Relaxed point defects in SnNbO4 (Cm)

Each is one defect in a periodic cell, named by the atoms that it adds and removes. Nearby atoms may have rearranged, and its site needn't be the most stable one. Unless it was free, the lattice is the bulk crystal's, which may come from another functional.

One interstitial Se atom (Nb12O48SeSn12, charge -2), loosely relaxed in r2SCAN:
73
Lattice="6.3296 -5.7474 6.2455 6.3296 5.7474 6.2455 -6.8898 -5.7474 6.2954" pbc="T T T"
O 1.04 -1.977 2.981
Nb 1.75 0.016 2.984
Sn -1.123 -1.904 3.193
O 3.544 0.099 3.766
O 1.625 -3.841 5.129
O 1.584 -0.28 5.102
O -0.995 -1.777 5.22
O -2.645 -3.831 5.568
O 3.782 -1.925 5.802
O 3.289 1.916 5.865
Nb 3.483 -3.831 6.005
Nb 3.444 0.01 5.988
Sn -0.429 -3.834 6.146
Sn 6.304 -1.935 6.24
Sn -0.203 -0.02 6.241
Sn 6.288 -5.714 6.254
O 4.793 -3.85 7.541
O 4.679 0.084 7.533
O 4.687 3.759 7.531
O -4.347 -6.478 7.645
O -1.926 -5.587 7.567
O 2.201 -3.826 7.608
O -1.92 -2.077 7.566
O 2.148 -0.035 7.608
Nb 8.078 -1.934 9.229
O 7.367 0.056 9.224
O 0.867 -5.745 9.252
O 5.902 -5.743 9.319
O 0.865 -1.918 9.261
O 5.897 -1.924 9.306
Nb 1.441 -7.655 9.351
O -0.668 -3.833 9.367
Nb 1.483 -3.831 9.354
Nb 1.438 -0.007 9.358
Sn 5.206 -0.014 9.437
Nb 8.015 1.913 9.358
Sn -1.391 -5.704 9.469
Sn 5.268 -3.834 9.487
Sn -1.389 -1.961 9.469
O -0.779 -7.624 9.568
O 5.786 1.914 9.661
O 7.431 -3.832 9.88
O 3.246 -7.583 10.025
O 3.291 -3.835 10.049
O 9.873 -2.018 10.008
O 3.246 -0.082 10.026
O 9.893 1.923 10.035
O 7.913 -1.638 11.347
O 1.293 -7.726 11.394
O 1.288 -3.836 11.408
O 1.291 0.068 11.397
O -1.248 -9.576 11.515
O -1.345 -5.53 11.501
O 5.328 -3.823 11.515
O -1.349 -2.142 11.499
O 5.331 -0.148 11.465
O 3.446 -5.74 11.999
O 3.431 -1.926 12
O 10.118 0.007 12.033
Nb 9.777 -1.925 12.228
Nb 3.154 -7.646 12.329
Nb 3.15 -0.02 12.328
Nb 3.201 -3.834 12.352
Sn 6.128 -1.898 12.49
Sn -0.475 -3.83 12.623
Se 1.428 -9.578 13.748
O 4.481 -3.829 13.83
O 1.985 -6.937 13.889
O 1.955 -3.837 13.906
O 8.487 -1.886 13.85
O 7.136 -3.83 15.456
Sn 4.944 -3.83 15.726
O 5.549 -5.785 15.806

One interstitial Se atom (Nb12O48SeSn12), loosely relaxed in r2SCAN:
73
Lattice="6.3296 -5.7474 6.2455 6.3296 5.7474 6.2455 -6.8898 -5.7474 6.2954" pbc="T T T"
O 1.044 -1.94 2.95
Nb 1.805 -0.068 3.082
Sn -1.115 -1.917 3.233
O 3.609 0.276 3.766
O 1.561 -3.758 5.066
O 1.688 -0.288 5.141
O -1.068 -2.052 5.274
O 3.845 -1.85 5.543
O 3.696 2.03 5.93
O -3.106 -3.908 5.994
Nb 3.41 -3.718 5.965
Sn -0.282 -0.01 6.041
Nb 3.496 0.05 5.978
Sn -0.259 -3.899 6.242
Sn 6.273 -1.809 6.246
O -1.736 -5.838 7.518
Se 7.026 -4.404 7.54
O 2.023 -3.952 7.515
O 4.712 -0.137 7.515
O 4.388 -3.398 7.551
O -1.881 -1.866 7.578
O 2.204 0.108 7.572
O 4.818 4.19 7.577
O -4.201 -6.308 7.707
O 0.886 -1.89 9.147
O 0.875 -5.774 9.245
O 7.437 0.037 9.18
Nb 1.455 -3.851 9.317
Nb 1.487 0.016 9.307
Nb 8.017 1.901 9.253
Nb 1.415 -7.682 9.442
O -0.688 -3.825 9.372
Sn 5.214 -3.843 9.369
Sn -1.36 -1.95 9.449
Sn 5.246 -0.054 9.416
O 5.797 1.892 9.431
Sn -1.375 -5.716 9.452
O 5.989 -1.96 9.457
Nb 8.163 -1.931 9.471
O -0.764 -7.631 9.552
O 5.864 -5.749 9.905
O 7.878 -3.766 9.868
O 3.267 -3.966 9.977
O 3.259 0.045 10.031
O 9.844 1.897 9.954
O 3.259 -7.778 10.09
O 9.993 -1.841 10.153
O -1.275 -9.513 11.436
O 1.294 -7.642 11.419
O 1.296 -3.844 11.358
O 5.292 -3.722 11.429
O 1.258 -0.085 11.378
O 5.3 -0.076 11.449
O -1.24 -5.571 11.485
O -1.082 -1.962 11.512
O 8 -1.446 11.505
O 3.376 -1.97 11.899
O 3.419 -5.785 12.037
O 10.344 0.114 12.024
Nb 3.218 -3.875 12.24
Nb 3.193 -7.724 12.334
Nb 3.194 -0.12 12.349
Nb 9.776 -1.839 12.408
Sn 6.089 -1.899 12.52
Sn -0.438 -3.816 12.585
O 1.937 -3.826 13.821
O 4.489 -3.828 13.751
O 8.57 -1.975 13.931
O 1.898 -7.643 13.98
O 7.115 -3.841 15.476
Sn 4.889 -3.776 15.651
O 5.522 -5.742 15.938
Sn 5.597 -5.746 18.181

One interstitial Se atom (Nb12O48SeSn12, charge -1, atomic moments summing to 0.8 μB), loosely relaxed in r2SCAN:
73
Lattice="6.3296 -5.7474 6.2455 6.3296 5.7474 6.2455 -6.8898 -5.7474 6.2954" pbc="T T T"
O 1.032 -1.976 2.942
Nb 1.746 0.016 2.983
Sn -1.131 -1.895 3.166
O 3.547 0.081 3.752
O 1.584 -0.266 5.084
O 1.516 -3.836 5.161
O -0.941 -1.844 5.212
O -2.642 -3.833 5.539
O 3.747 -1.937 5.824
O 3.296 1.915 5.844
Sn -0.502 -3.836 5.926
Nb 3.446 0.008 5.965
Nb 3.425 -3.832 6.07
Sn 6.29 -5.715 6.241
Sn 6.3 -1.938 6.233
Sn -0.194 -0.02 6.247
Sn 6.392 1.917 6.32
O -1.859 -5.463 7.534
O -1.856 -2.202 7.535
O 4.67 0.103 7.517
O 4.674 3.738 7.517
O -4.288 -6.478 7.644
O 2.111 -3.829 7.609
O 4.733 -3.845 7.567
O 2.131 -0.014 7.603
Nb 8.076 -1.933 9.228
O 7.36 0.057 9.187
O 0.872 -5.749 9.281
O 5.892 -5.743 9.343
O 0.871 -1.914 9.288
O 5.889 -1.924 9.33
Nb 8.015 1.914 9.329
Nb 1.448 -7.659 9.353
Sn -1.39 -5.703 9.448
O -0.649 -3.832 9.418
Nb 1.471 -3.831 9.397
Sn -1.388 -1.96 9.449
Nb 1.446 -0.003 9.356
Sn 5.196 -0.025 9.41
Sn 5.267 -3.834 9.504
O -0.78 -7.626 9.551
O 5.768 1.913 9.688
O 7.421 -3.832 9.865
O 3.256 -7.547 10.034
O 9.877 -2.002 9.997
O 3.254 -0.12 10.033
O 3.293 -3.834 10.064
O 9.839 1.919 10.083
O 7.913 -1.651 11.329
O 1.302 -7.739 11.412
O 1.314 -3.836 11.448
O 1.3 0.082 11.414
O -1.255 -9.577 11.532
O -1.351 -5.552 11.493
O 5.343 -3.826 11.533
O -1.352 -2.116 11.493
O 5.387 -0.08 11.455
O 3.529 -5.75 12.025
O 3.518 -1.916 12.026
O 10.082 0.018 12.057
Nb 9.777 -1.922 12.209
Nb 3.145 -7.635 12.342
Nb 3.14 -0.032 12.341
Nb 3.227 -3.833 12.353
Sn 6.137 -1.896 12.495
Se 1.439 -9.577 13.757
O 4.484 -3.832 13.849
O 8.466 -1.904 13.847
O 2.045 -6.935 13.89
O 1.975 -3.834 13.917
O 7.137 -3.83 15.484
O 5.548 -5.782 15.792
Sn 4.918 -3.83 15.754
